Relaxed structures: Im-3m Ta(110) on Pnma ThS2(001)

8 cells of Ta(110) on 2 of ThS2(001), with [3-31] along [100]; the film is strained by +3.1% and −1.5% in the plane and −0.8% along its normal. The learned potential PET-MAD placed the film on the substrate, for up to three pairs of terminations. DFT then relaxed up to 6 Å on each side of the interface, with the rest of the substrate held and the rest of the film rigid, and the same atoms of each slab alone.

The interface (S48Ta40Th24), relaxed in r2SCAN+rVV10:
112
Lattice="0 7.2693 0 -8.5707 0 0 0 0 50.4" pbc="T T F"
S -7.502 3.367 7.425
S -3.216 3.367 7.425
S -5.36 6.24 8.147
S -1.075 6.24 8.147
Th -5.361 1.849 8.273
Th -1.076 1.849 8.273
S -7.501 0.915 9.732
S -3.215 0.915 9.732
Th -7.507 5.428 9.825
Th -3.222 5.428 9.825
S -5.359 3.477 10.476
S -1.074 3.477 10.476
S -5.357 7.063 11.911
S -1.072 7.063 11.911
Th -7.499 1.782 12.358
Th -3.214 1.782 12.358
S -7.499 4.651 12.689
S -3.214 4.651 12.689
S -5.357 2.619 13.897
S -1.071 2.619 13.897
Th -5.357 5.446 14.315
Th -1.071 5.446 14.315
S -7.499 0.209 14.721
S -3.214 0.209 14.721
S -7.499 3.844 16.177
S -3.214 3.844 16.177
Th -5.357 1.812 16.583
Th -1.071 1.812 16.583
S -5.357 6.253 17.001
S -1.071 6.253 17.001
S -7.499 1.016 18.209
S -3.214 1.016 18.209
Th -7.499 5.458 18.627
Th -3.214 5.458 18.627
S -5.357 3.425 19.033
S -1.071 3.425 19.033
S -5.357 7.06 20.489
S -1.071 7.06 20.489
Th -7.499 1.823 20.895
Th -3.214 1.823 20.895
S -7.499 4.651 21.313
S -3.214 4.651 21.313
S -5.357 2.619 22.521
S -1.071 2.619 22.521
Th -5.357 5.446 22.939
Th -1.071 5.446 22.939
S -7.499 0.209 23.345
S -3.214 0.209 23.345
S -7.499 3.844 24.801
S -3.214 3.844 24.801
Th -5.357 1.812 25.207
Th -1.071 1.812 25.207
S -5.357 6.253 25.625
S -1.071 6.253 25.625
S -7.499 1.016 26.833
S -3.214 1.016 26.833
Th -7.502 5.414 27.178
Th -3.216 5.435 27.176
S -1.071 3.411 27.649
S -5.362 3.402 27.744
S -5.33 7.214 29.022
S -1.072 0.081 29.133
Th -7.445 1.832 29.524
Th -3.248 1.904 29.567
S -3.118 4.63 29.828
S -7.605 4.554 29.854
Th -5.391 5.448 31.196
Th -1.063 5.703 31.362
S -5.104 2.655 31.766
S -7.294 0.21 31.924
S -1.242 2.719 31.884
S -3.385 7.249 32.166
Ta -5.292 0.714 33.73
Ta -8.46 1.554 33.71
Ta -3.109 2.537 33.673
Ta -6.314 3.438 33.903
Ta -4.073 5.256 33.943
Ta -0.934 4.281 33.983
Ta -7.362 6.018 33.995
Ta -1.912 7.051 34.138
Ta -4.685 2.914 36.141
Ta -3.658 0.248 36.207
Ta -6.808 1.13 36.159
Ta -1.479 2.029 36.154
Ta -7.899 3.813 36.21
Ta -2.565 4.747 36.187
Ta -5.753 5.619 36.189
Ta -0.346 6.548 36.281
Ta -5.225 0.648 38.504
Ta -8.439 1.556 38.504
Ta -3.082 2.465 38.504
Ta -6.296 3.374 38.504
Ta -0.94 4.282 38.504
Ta -4.154 5.191 38.504
Ta -7.368 6.1 38.504
Ta -2.011 7.008 38.504
Ta -3.617 0.197 40.85
Ta -6.831 1.106 40.85
Ta -1.475 2.014 40.85
Ta -4.689 2.923 40.85
Ta -7.903 3.831 40.85
Ta -2.546 4.74 40.85
Ta -5.76 5.649 40.85
Ta -0.403 6.558 40.85
Ta -5.226 0.653 43.033
Ta -8.44 1.561 43.033
Ta -3.083 2.47 43.033
Ta -6.297 3.379 43.033
Ta -0.94 4.287 43.033
Ta -4.154 5.196 43.033
Ta -7.368 6.105 43.033
Ta -2.012 7.013 43.033

The strained slab of Im-3m Ta(110) alone (Ta40), relaxed in r2SCAN+rVV10:
40
Lattice="0 7.2693 0 -8.5707 0 0 0 0 22.4" pbc="T T F"
Ta -5.25 0.586 6.676
Ta -8.463 1.495 6.676
Ta -3.107 2.404 6.675
Ta -6.321 3.313 6.676
Ta -0.964 4.221 6.676
Ta -4.178 5.129 6.676
Ta -7.392 6.038 6.676
Ta -2.036 6.947 6.676
Ta -3.642 0.132 8.893
Ta -6.856 1.041 8.893
Ta -1.5 1.949 8.893
Ta -4.714 2.858 8.893
Ta -7.928 3.767 8.893
Ta -2.571 4.675 8.893
Ta -5.785 5.584 8.893
Ta -0.428 6.493 8.893
Ta -5.249 0.587 11.201
Ta -8.463 1.496 11.201
Ta -3.107 2.404 11.201
Ta -6.321 3.313 11.201
Ta -0.964 4.222 11.201
Ta -4.178 5.13 11.201
Ta -7.392 6.039 11.201
Ta -2.035 6.947 11.201
Ta -3.642 0.136 13.547
Ta -6.856 1.045 13.547
Ta -1.499 1.953 13.547
Ta -4.713 2.862 13.547
Ta -7.927 3.771 13.547
Ta -2.57 4.679 13.547
Ta -5.784 5.588 13.547
Ta -0.428 6.497 13.547
Ta -5.25 0.592 15.73
Ta -8.464 1.5 15.73
Ta -3.107 2.409 15.73
Ta -6.321 3.318 15.73
Ta -0.965 4.226 15.73
Ta -4.179 5.135 15.73
Ta -7.393 6.044 15.73
Ta -2.036 6.952 15.73
